Relaxed structures from a DFT study of these cases, among others:
- the reaction In* + F* + Hacac(g) → In(acac)* + HF(g) at a top In atom (originally bonded to 6 F) on InF3(01-12)
- the reaction In(acac)* + 2 F* → In vacancy + InF2(acac)(g) at a top In atom (originally bonded to 6 F) on InF3(01-12)
- the reaction In* + 3 F* → In vacancy + InF3(g) at a top In atom (originally bonded to 6 F) on InF3(01-12)
- the reaction In* + 3 F* + Hacac(g) → In vacancy + InF2(acac)(g) + HF(g) at a top In atom (originally bonded to 6 F) on InF3(01-12)
- the reaction In* + F* + Sn(acac)2(g) → In(acac)* + SnF(acac)(g) at a top In atom (originally bonded to 6 F) on InF3(01-12)
- a top In atom (originally bonded to 6 F) carrying 1 acac (the surface has 1 F fewer) on InF3(01-12)
- the reaction In* + 3 F* + Sn(acac)2(g) → In vacancy + InF2(acac)(g) + SnF(acac)(g) at a top In atom (originally bonded to 6 F) on InF3(01-12)
- the etch reaction InF3(s) + Hacac(g) → InF2(acac)(g) + HF(g) of bulk InF3 (R-3c)

They can include metastable forms and reference structures, such as a clean host or a free molecule. Learned potentials proposed many of the starting structures, and made any amorphous part.

A slab (C5F71H7In24O2), relaxed in r2SCAN+rVV10 with the first 24 atoms held:
109
Lattice="11.4597 0 0 5.7299 10.2496 0 0 0 30" pbc="T T F"
F 4.925 1.24 6.003
F 10.655 1.24 6.003
F 7.801 6.435 6
F 13.531 6.436 6
F 10.554 8.828 6.565
F 16.284 8.828 6.565
F 7.689 9.105 6.56
F 13.419 9.105 6.56
F 5.389 3.709 6.727
F 11.118 3.709 6.727
F 2.524 3.971 6.723
F 8.254 3.971 6.723
In 0.406 0.037 7.272
In 6.136 0.037 7.272
F 1.966 1.437 7.312
F 7.696 1.437 7.312
In 3.796 2.465 7.317
In 9.526 2.465 7.317
In 6.662 5.218 7.319
In 12.392 5.218 7.319
F 4.825 6.239 7.313
F 10.555 6.239 7.314
In 9 7.645 7.278
In 14.73 7.645 7.277
F 4.726 0.992 8.481
F 10.464 0.995 8.483
F 7.564 6.711 8.464
F 13.27 6.732 8.459
F 15.365 8.377 9.117
F 6.769 9.555 9.115
F 12.505 9.591 9.123
F 3.73 3.349 9.192
F 9.453 3.339 9.203
F 6.617 4.317 9.195
F 12.344 4.298 9.181
F 9.614 8.345 9.151
F 5.859 6.791 10.531
F 2.993 0.884 10.566
F 8.75 0.879 10.629
F 14.54 5.907 10.563
F 11.57 6.766 10.568
F 5.976 1.774 10.69
F 11.675 1.761 10.713
F 8.779 5.94 10.664
In 4.104 2.553 11.09
In 9.823 2.583 11.12
In 6.933 5.117 11.107
In 12.696 5.104 11.075
In 9.8 7.67 11.143
In 15.518 7.65 11.079
In 6.937 10.236 11.076
In 12.677 10.243 11.103
F 13.651 8.452 11.454
F 5.096 4.295 11.589
F 10.852 4.306 11.608
F 7.971 8.531 11.608
F 16.603 9.346 11.57
F 10.856 9.4 11.57
F 2.325 3.437 11.654
F 8.049 3.474 11.687
F 1.423 0.664 13.043
F 4.27 1.801 13.039
F 13.098 5.845 12.977
F 7.201 5.899 13.035
F 4.413 6.814 12.967
F 7.126 0.668 13.072
F 9.953 1.866 13.089
F 10.072 7.005 13.084
F 12.103 3.367 13.743
F 14.869 9.18 13.67
F 6.35 3.452 13.752
F 9.31 9.307 14.043
F 12.068 8.638 14.714
F 6.11 8.76 14.697
F 3.429 3.971 14.823
In 13.02 4.895 14.826
In 4.317 7.694 14.832
In 4.902 2.485 14.896
In 10.58 2.593 14.937
In 7.192 4.991 14.896
In 13.483 10.137 14.897
In 7.645 10.198 14.902
F 9.024 3.971 14.975
In 10.182 7.711 15.078
F 11.291 5.947 15.168
F 8.46 6.503 15.51
F 14.215 6.45 15.497
F 6.142 0.987 15.65
F 3.267 1.412 15.622
F 9.011 1.381 15.627
F 5.629 6.262 15.553
F 11.792 1.056 15.662
F 6.066 3.731 16.199
F 11.891 3.691 16.218
F 14.733 8.954 16.178
O 8.491 9.003 16.439
O 10.849 7.801 17.09
H 6.035 8.006 17.411
H 6.266 9.751 17.545
C 8.054 8.559 17.568
C 6.619 8.785 17.911
C 10.235 7.565 18.176
C 8.886 7.864 18.434
H 11.399 5.944 18.88
H 6.437 8.706 18.98
C 11.064 6.918 19.243
H 11.96 7.519 19.405
H 8.474 7.552 19.383
H 10.526 6.795 20.18

A slab (C5F71H7In24O2), relaxed in r2SCAN+rVV10 with the first 24 atoms held:
109
Lattice="11.4597 0 0 5.7299 10.2496 0 0 0 30" pbc="T T F"
F 4.925 1.24 6.003
F 10.655 1.24 6.003
F 7.801 6.435 6
F 13.531 6.436 6
F 10.554 8.828 6.565
F 16.284 8.828 6.565
F 7.689 9.105 6.56
F 13.419 9.105 6.56
F 5.389 3.709 6.727
F 11.118 3.709 6.727
F 2.524 3.971 6.723
F 8.254 3.971 6.723
In 0.406 0.037 7.272
In 6.136 0.037 7.272
F 1.966 1.437 7.312
F 7.696 1.437 7.312
In 3.796 2.465 7.317
In 9.526 2.465 7.317
In 6.662 5.218 7.319
In 12.392 5.218 7.319
F 4.825 6.239 7.313
F 10.555 6.239 7.314
In 9 7.645 7.278
In 14.73 7.645 7.277
F 4.726 0.991 8.481
F 10.465 0.996 8.484
F 7.562 6.713 8.463
F 13.271 6.731 8.459
F 9.614 8.346 9.149
F 15.365 8.377 9.117
F 6.769 9.557 9.117
F 12.506 9.591 9.122
F 3.73 3.346 9.193
F 9.452 3.338 9.204
F 6.616 4.318 9.196
F 12.344 4.297 9.18
F 5.859 6.788 10.531
F 2.994 0.882 10.571
F 8.752 0.876 10.631
F 14.542 5.904 10.562
F 11.571 6.763 10.566
F 5.977 1.772 10.691
F 11.675 1.758 10.718
F 8.779 5.937 10.661
In 4.105 2.55 11.092
In 9.823 2.581 11.12
In 6.934 5.116 11.109
In 12.697 5.101 11.074
In 15.518 7.648 11.078
In 9.8 7.667 11.139
In 6.937 10.233 11.08
In 12.678 10.24 11.103
F 13.651 8.449 11.454
F 5.098 4.292 11.593
F 10.853 4.304 11.608
F 7.97 8.525 11.605
F 16.603 9.342 11.573
F 10.857 9.397 11.57
F 2.325 3.434 11.654
F 8.049 3.471 11.686
F 1.422 0.655 13.049
F 4.275 1.8 13.041
F 13.104 5.843 12.973
F 7.204 5.896 13.038
F 4.416 6.814 12.966
F 7.124 0.662 13.074
F 9.949 1.87 13.092
F 10.068 7.003 13.078
F 12.104 3.361 13.743
F 14.866 9.175 13.672
F 6.359 3.45 13.758
F 9.303 9.3 14.044
F 12.063 8.637 14.731
F 6.108 8.762 14.719
F 3.434 3.976 14.814
In 13.021 4.892 14.823
In 4.315 7.689 14.833
In 4.906 2.487 14.897
In 10.578 2.595 14.939
In 7.191 4.994 14.903
In 13.483 10.135 14.9
In 7.647 10.2 14.912
F 9.023 3.972 14.991
F 11.284 5.934 15.141
In 10.178 7.703 15.075
F 8.454 6.509 15.516
F 14.209 6.45 15.497
F 3.267 1.422 15.624
F 9.012 1.379 15.628
F 5.625 6.259 15.553
F 6.143 0.987 15.652
F 11.795 1.062 15.666
F 6.062 3.732 16.204
F 11.893 3.694 16.22
F 14.734 8.951 16.179
O 8.517 9.018 16.448
O 10.843 7.736 17.089
H 6 8.584 17.333
C 8.098 8.64 17.608
H 6.602 10.129 17.906
C 6.721 9.048 18.012
C 10.231 7.527 18.179
C 8.903 7.899 18.459
H 11.291 5.835 18.874
H 6.486 8.754 19.032
C 11.041 6.836 19.235
H 11.983 7.369 19.364
H 8.5 7.633 19.425
H 10.521 6.761 20.187

A slab (C5F71H7In24O2), relaxed in r2SCAN+rVV10 with the first 24 atoms held:
109
Lattice="11.4597 0 0 5.7299 10.2496 0 0 0 30" pbc="T T F"
F 4.925 1.24 6.003
F 10.655 1.24 6.003
F 7.801 6.435 6
F 13.531 6.436 6
F 10.554 8.828 6.565
F 16.284 8.828 6.565
F 7.689 9.105 6.56
F 13.419 9.105 6.56
F 5.389 3.709 6.727
F 11.118 3.709 6.727
F 2.524 3.971 6.723
F 8.254 3.971 6.723
In 0.406 0.037 7.272
In 6.136 0.037 7.272
F 1.966 1.437 7.312
F 7.696 1.437 7.312
In 3.796 2.465 7.317
In 9.526 2.465 7.317
In 6.662 5.218 7.319
In 12.392 5.218 7.319
F 4.825 6.239 7.313
F 10.555 6.239 7.314
In 9 7.645 7.278
In 14.73 7.645 7.277
F 4.723 0.987 8.479
F 10.473 1.017 8.491
F 7.554 6.727 8.462
F 13.289 6.718 8.46
F 9.643 8.381 9.113
F 15.352 8.367 9.129
F 12.472 9.55 9.119
F 3.712 3.326 9.207
F 9.428 3.342 9.192
F 6.606 4.306 9.186
F 12.365 4.289 9.181
F 6.767 9.63 9.155
F 11.582 6.745 10.492
F 5.829 6.75 10.524
F 8.718 0.846 10.585
F 3.013 0.853 10.633
F 8.777 5.892 10.601
F 14.511 5.896 10.612
F 5.946 1.74 10.686
F 11.683 1.734 10.79
In 4.09 2.549 11.111
In 9.803 2.54 11.08
In 6.931 5.097 11.1
In 12.669 5.083 11.098
In 9.801 7.622 11.051
In 15.511 7.638 11.092
In 12.648 10.213 11.087
In 6.959 10.214 11.181
F 10.804 4.294 11.521
F 7.958 8.43 11.49
F 13.646 8.447 11.485
F 5.094 4.281 11.598
F 10.864 9.309 11.631
F 16.604 9.322 11.585
F 2.323 3.444 11.71
F 8.031 3.439 11.662
F 10.202 6.8 12.939
F 7.116 0.679 13.038
F 7.234 5.891 13.015
F 13.004 5.889 13.01
F 4.381 6.815 12.993
F 4.303 1.789 13.055
F 9.89 1.851 13.055
F 1.479 0.551 13.164
F 11.972 3.53 13.682
F 14.923 9.209 13.679
F 6.346 3.469 13.764
F 9.006 9.065 13.914
F 12.079 8.646 14.637
F 6.15 8.663 14.724
In 13 4.914 14.848
In 10.221 7.643 14.809
In 13.501 10.166 14.846
In 4.903 2.488 14.91
In 10.54 2.603 14.878
F 3.371 3.919 14.852
F 9.052 4.053 14.94
In 7.188 5.018 14.898
In 4.328 7.706 14.865
In 7.654 10.08 15.133
F 8.473 6.565 15.444
F 11.727 1.077 15.477
F 11.422 6.139 15.516
F 5.587 6.202 15.542
F 14.232 6.441 15.506
F 6.144 0.966 15.639
F 3.325 1.335 15.646
F 8.944 1.447 15.613
F 6.087 3.712 16.207
F 11.874 3.692 16.175
F 14.658 8.958 16.168
O 9.59 8.898 16.376
O 7.135 9.72 17.167
H 11.709 7.866 17.47
C 9.969 9.112 17.587
H 12.023 9.597 17.569
C 11.384 8.793 17.946
C 7.723 9.851 18.282
C 9.092 9.635 18.524
H 11.526 8.722 19.022
H 0.7 0.985 19.225
C 6.829 10.237 19.423
H 5.976 9.558 19.451
H 9.459 9.799 19.526
H 7.34 10.232 20.383

A slab (C5F71H7In24O2), relaxed in r2SCAN+rVV10 with the first 24 atoms held:
109
Lattice="11.4597 0 0 5.7299 10.2496 0 0 0 30" pbc="T T F"
F 4.925 1.24 6.003
F 10.655 1.24 6.003
F 7.801 6.435 6
F 13.531 6.436 6
F 10.554 8.828 6.565
F 16.284 8.828 6.565
F 7.689 9.105 6.56
F 13.419 9.105 6.56
F 5.389 3.709 6.727
F 11.118 3.709 6.727
F 2.524 3.971 6.723
F 8.254 3.971 6.723
In 0.406 0.037 7.272
In 6.136 0.037 7.272
F 1.966 1.437 7.312
F 7.696 1.437 7.312
In 3.796 2.465 7.317
In 9.526 2.465 7.317
In 6.662 5.218 7.319
In 12.392 5.218 7.319
F 4.825 6.239 7.313
F 10.555 6.239 7.314
In 9 7.645 7.278
In 14.73 7.645 7.277
F 4.724 0.986 8.479
F 10.441 0.98 8.476
F 7.572 6.708 8.468
F 13.293 6.721 8.463
F 9.633 8.368 9.124
F 15.36 8.388 9.116
F 6.77 9.589 9.126
F 12.498 9.572 9.116
F 3.692 3.312 9.212
F 9.485 3.344 9.201
F 6.628 4.285 9.173
F 12.334 4.335 9.214
F 5.824 6.743 10.461
F 11.556 6.725 10.547
F 3.016 0.847 10.637
F 8.739 0.861 10.626
F 8.804 5.878 10.618
F 14.508 5.898 10.635
F 5.938 1.746 10.71
F 11.686 1.748 10.68
In 4.079 2.556 11.129
In 9.827 2.557 11.105
In 6.935 5.1 11.077
In 9.778 7.639 11.081
In 15.522 7.645 11.063
In 6.939 10.236 11.112
In 12.663 10.224 11.09
In 12.674 5.092 11.15
F 5.08 4.306 11.544
F 13.655 8.445 11.461
F 7.917 8.453 11.477
F 8.036 3.432 11.627
F 10.871 9.322 11.578
F 16.61 9.336 11.584
F 2.286 3.408 11.714
F 10.882 4.22 11.728
F 7.216 5.987 12.95
F 10.076 1.758 13.041
F 4.49 6.917 12.967
F 10.141 6.856 12.981
F 7.069 0.616 13.068
F 1.368 0.683 13.102
F 4.252 1.781 13.073
F 13.014 5.844 13.071
F 6.337 3.51 13.657
F 9.146 9.196 13.721
F 14.86 9.252 13.669
F 12.13 3.476 14.159
F 9 4.048 14.379
F 3.604 4.172 14.588
In 7.218 5.033 14.793
In 4.45 7.851 14.816
F 6.272 8.858 14.848
In 2.087 0.017 14.922
In 4.92 2.607 14.874
In 10.435 2.595 14.89
In 10.102 7.684 14.871
F 11.944 8.689 14.911
In 13.427 10.133 14.908
In 13.172 5.08 15.014
F 14.274 6.775 15.428
F 11.352 6.149 15.457
F 5.691 6.327 15.467
F 8.501 6.488 15.517
F 6.079 1.035 15.603
F 3.293 1.536 15.65
F 8.802 1.493 15.552
O 11.891 1.192 15.923
F 6.176 3.785 16.145
F 9.071 9.015 16.173
F 14.873 9.161 16.164
O 10.38 3.658 16.689
F 13.187 4.284 16.821
C 11.873 1.097 17.242
H 6.528 9.242 17.266
H 2.179 0.005 17.719
C 10.801 3.293 17.82
C 6.823 10.145 17.807
C 11.357 2.026 18.113
H 9.857 4.965 18.739
H 11.622 4.911 18.828
C 10.71 4.31 18.906
H 6.594 10.011 18.861
H 11.501 1.806 19.16
H 10.672 3.861 19.897
